Relaxed surfaces of KTe2Sc4As3 (R-3m)

Miller indices refer to the conventional cell with roughly a = 4.0 Å, c = 53.0 Å. A slab's termination, or an adsorbate's site, needn't be the most stable one. Unless it was free, the lattice is the bulk crystal's, which may come from another functional.

A (0001) slab with K2Te4 beyond the crystal's formula (6 As, 4 K, 8 Sc and 8 Te atoms), relaxed in r2SCAN:
26
Lattice="3.9935 0 0 0 6.917 0 0 0 38.4845" pbc="T T F"
Te 0.016 0.171 7.611
Te 0.017 4.423 7.59
K 2.008 5.756 10.216
K 3.991 2.304 10.354
Te 1.997 1.145 12.863
Te 0.002 4.622 12.861
Sc 0.001 -0.001 14.613
Sc 1.999 3.461 14.602
As 0.001 2.307 16.145
As 1.997 5.764 16.147
Sc 1.997 1.154 17.696
Sc 0 4.611 17.696
As 0 0 19.242
As 1.997 3.458 19.242
Sc 0 2.306 20.788
Sc 1.996 5.763 20.789
As 1.996 1.153 22.337
As 3.993 4.61 22.339
Sc 3.993 0.001 23.872
Sc 1.995 3.456 23.883
Te 3.991 2.295 25.624
Te 1.997 5.772 25.621
K 0.002 4.613 28.131
K 1.986 1.161 28.268
Te 3.977 2.494 30.895
Te 3.977 6.746 30.874

A (0001) slab (6 As, 2 K, 8 Sc and 4 Te atoms), relaxed in r2SCAN:
20
Lattice="3.9935 0 0 0 6.917 0 0 0 33.4035" pbc="T T F"
K 0 6.901 8.127
Te 0 2.365 10.3
Te 1.997 5.708 10.35
Sc 1.997 1.167 12.037
Sc 0 4.596 12.102
As 0 0.007 13.598
As 1.997 3.452 13.618
Sc 0 2.3 15.159
Sc 1.997 5.77 15.154
As 1.997 1.153 16.702
As 0 4.611 16.702
Sc 0 0.006 18.245
Sc 1.997 3.453 18.249
As 0 2.299 19.805
As 1.997 5.77 19.786
Sc 0 4.626 21.302
Sc 1.997 1.139 21.366
Te 1.997 3.515 23.054
Te 0 6.858 23.103
K 0 2.322 25.276

A (0001) slab with As3Sc4Te2 beyond the crystal's formula (6 As, 1 K, 8 Sc and 4 Te atoms), relaxed in r2SCAN:
19
Lattice="3.9935 0 0 -1.9968 3.4585 0 0 0 46.166" pbc="T T F"
Te 0 0 7.769
Sc 0 2.306 9.49
As 1.997 1.153 11.091
Sc 0 0 12.601
As 0 2.306 14.174
Sc 1.997 1.153 15.699
As 0 0 17.263
Sc 0 2.306 18.79
Te 1.997 1.153 20.542
K 0 0 23.083
Te 0 2.306 25.624
Sc 1.997 1.153 27.376
As 0 0 28.903
Sc 0 2.306 30.467
As 1.997 1.153 31.992
Sc 0 0 33.565
As 0 2.306 35.075
Sc 1.997 1.153 36.676
Te 0 0 38.397

A (0001) slab with K beyond the crystal's formula (3 As, 2 K, 4 Sc and 2 Te atoms), relaxed in r2SCAN:
11
Lattice="3.9935 0 0 -1.9968 3.4585 0 0 0 33.4035" pbc="T T F"
K 0 0 7.927
Te 0 2.306 10.331
Sc 1.997 1.153 12.111
As 0 0 13.604
Sc 0 2.306 15.171
As 1.997 1.153 16.702
Sc 0 0 18.232
As 0 2.306 19.799
Sc 1.997 1.153 21.292
Te 0 0 23.073
K 0 2.306 25.477
